Relaxed point defects in CeCaAlO4 (I4mm)

Each is one defect in a periodic cell, named by the atoms that it adds and removes. Nearby atoms may have rearranged, and its site needn't be the most stable one. Unless it was free, the lattice is the bulk crystal's, which may come from another functional.

One interstitial H atom (Al5Ca5Ce5HO20, net moment 4 μB), relaxed in r2SCAN+U with the lattice free:
36
Lattice="-7.4078 3.7079 0 3.713 7.4343 -0.0001 -1.8474 5.5711 -6.0502" pbc="T T T"
O -1.852 7.453 -6.046
O -3.695 9.311 -6.033
O 0.011 9.31 -6.034
O -1.832 11.168 -6.046
Al -1.814 5.609 -5.877
O -5.56 7.422 -5.902
Al -5.543 9.281 -5.948
Al -1.842 9.311 -5.928
Al -5.549 13.048 -5.948
Al -1.87 13.012 -5.877
O 0.015 13.028 -5.867
O -5.531 14.907 -5.902
Ca -7.402 7.447 -4.299
Ca -3.661 7.466 -4.28
Ca 0.063 7.454 -4.322
Ca -3.747 11.167 -4.322
Ca -0.023 11.155 -4.28
O -1.517 5.685 -4.013
O -1.842 9.311 -4.015
O -5.589 9.402 -4.043
O -5.503 12.927 -4.043
O -2.167 12.936 -4.013
H -3.698 5.593 -2.983
O -3.622 3.427 -1.977
O 0.005 3.739 -1.986
O 0.113 7.519 -1.967
O -3.775 7.76 -1.977
O -3.797 11.102 -1.967
Ce -5.553 5.625 -1.774
Ce -1.844 5.561 -1.774
Ce -1.842 9.31 -1.712
Ce 1.846 9.268 -1.699
Ce -5.53 9.353 -1.699
O -3.698 5.593 -0.15
O -5.533 3.752 -0.131
O -1.864 7.435 -0.131
